Relaxed structures from a DFT study of the aqueous oxidation of the Ge-Si bond of Ge(SiH3)(OH)2-SiH3 (a cluster model of SiGe) by H2O2 with F⁻; 3 further explicit waters, its parts already together, multistep oxidation

They can include metastable forms and fragments. Learned potentials proposed many of the starting structures.

The reactants' complex (1 F, 1 Ge, 16 H, 7 O and 2 Si atoms, charge -1, singlet), relaxed in B3LYP-D4 in a continuum of water:
27
pbc="F F F"
O -0.966 -0.977 -0.329
Ge -0.537 -0.251 1.285
O 0.692 1.065 0.949
Si -2.512 0.8 2.179
Si 0.641 -1.964 2.49
O 2.992 -1.053 0.022
O 2.972 0.37 -0.231
F -1.451 0.845 -2.098
O 0.676 0.273 -3.476
O 1.179 -1.859 -1.76
O -0.556 2.819 -0.714
H -1.227 -0.274 -0.997
H 0.281 1.781 0.394
H -3.537 -0.238 2.456
H -3.043 1.77 1.188
H -2.176 1.51 3.439
H 1.827 -1.371 3.154
H 1.049 -3.039 1.555
H -0.266 -2.528 3.522
H 2.361 -1.402 -0.674
H 2.129 0.657 0.228
H 0.397 0.034 -4.372
H -0.167 0.513 -2.994
H 0.386 -1.655 -1.202
H 1.122 -1.167 -2.461
H -0.958 2.092 -1.275
H -1.305 3.25 -0.276

The products' complex (1 F, 1 Ge, 16 H, 7 O and 2 Si atoms, charge -1, singlet), relaxed in B3LYP-D4 in a continuum of water:
27
pbc="F F F"
O -1 1.606 0.961
Ge 0.466 0.714 1.465
O 1.799 0.967 0.31
Si 1.095 1.23 3.712
Si -1.063 -2.037 2.011
O 0.049 -1.056 1.283
O 0.433 -1.788 -1.442
F 1.095 0.667 -2.18
O -2.268 -1.442 -1.853
O 2.397 1.515 -4.284
O -1.437 1.246 -1.686
H -1.203 1.48 -0.009
H 1.532 0.864 -0.648
H -0.088 1.011 4.575
H 2.199 0.318 4.091
H 1.533 2.644 3.763
H -2.374 -1.945 1.319
H -0.567 -3.431 1.929
H -1.24 -1.648 3.433
H 0.412 -1.621 -0.477
H 0.725 -0.916 -1.81
H -1.313 -1.669 -1.717
H -2.706 -1.714 -1.032
H 1.982 2.353 -4.537
H 1.891 1.214 -3.483
H -0.493 1.079 -1.937
H -1.855 0.359 -1.755

An intermediate (1 F, 1 Ge, 16 H, 7 O and 2 Si atoms, charge -1, singlet), relaxed in B3LYP-D4 in a continuum of water:
27
pbc="F F F"
O -1.198 1.473 0.239
Ge 0.076 2.724 -0.848
O 1.478 2.666 0.458
Si 1.171 0.885 -2.149
Si -1.873 -1.98 -1.918
O -1.825 -0.94 -0.38
O -1.607 -1.722 0.821
F -1.949 -2.804 -3.467
O 1.83 0.584 2.029
O 1.087 -1.83 1.019
O -0.69 1.204 2.863
H -1.397 0.519 -0.062
H 1.413 3.449 1.027
H 0.361 0.369 -3.291
H 2.404 1.467 -2.771
H 1.634 -0.31 -1.383
H -2.977 -2.813 -1.361
H -2.153 -0.668 -2.572
H -0.486 -2.469 -1.679
H 2.66 0.673 2.519
H -0.613 -1.755 0.89
H 1.776 1.374 1.41
H -1.02 1.423 1.222
H 1.417 -1.886 0.109
H 1.412 -0.956 1.352
H 0.244 0.904 2.754
H -1.175 0.422 3.169

An intermediate (1 F, 1 Ge, 16 H, 7 O and 2 Si atoms, charge -1, singlet), relaxed in B3LYP-D4 in a continuum of water:
27
pbc="F F F"
O -0.179 0.471 0.739
Ge 1.427 -0.53 0.385
O 0.682 -2.282 0.419
Si 1.307 -0.283 -2.052
Si 3.313 -0.051 2.346
O -3.104 -0.813 -0.028
O -2.325 0.187 -0.717
F 4.447 0.251 3.581
O -3.159 2.811 -0.713
O -0.367 3.117 -0.149
O -1.644 -2.948 -0.687
H -0.227 2.195 0.166
H 0.82 -2.691 1.287
H 0.06 -0.828 -2.664
H 1.416 1.145 -2.47
H 2.449 -0.999 -2.695
H 3.292 1.313 1.771
H 2.187 -0.46 3.218
H 4.077 -1.105 1.644
H -3.426 3.044 -1.615
H -1.511 0.292 -0.126
H -3.002 1.837 -0.737
H -0.339 0.534 1.693
H -2.627 -1.654 -0.29
H -1.32 3.136 -0.377
H -1.489 -2.977 -1.643
H -0.758 -2.712 -0.286

An intermediate (1 F, 1 Ge, 16 H, 7 O and 2 Si atoms, charge -1, singlet), relaxed in B3LYP-D4 in a continuum of water:
27
pbc="F F F"
O -1.43 -1.446 -0.002
Ge -0.849 -1.229 2.049
O 0.998 -1.123 1.616
Si -0.73 -3.716 2.245
Si 0.67 3.813 0.749
O 0.256 2.185 0.551
O 1.502 1.442 0.44
F 1.513 0.545 -1.87
O 1.018 -1.915 -1.016
O -1.921 1.016 -0.811
O -0.626 1.061 -3.229
H -1.678 -0.529 -0.337
H 1.216 -0.195 1.391
H -0.106 -4.143 3.537
H 0.062 -4.385 1.166
H -2.081 -4.358 2.225
H -0.651 4.465 0.885
H 1.491 3.974 1.969
H 1.406 4.295 -0.44
H 1.216 -1.765 -0.06
H 1.484 1.103 -0.536
H 1.225 -1.034 -1.422
H -0.615 -1.696 -0.526
H -1.57 1.038 -1.736
H -1.219 1.459 -0.291
H 0.232 0.849 -2.762
H -0.812 0.29 -3.786
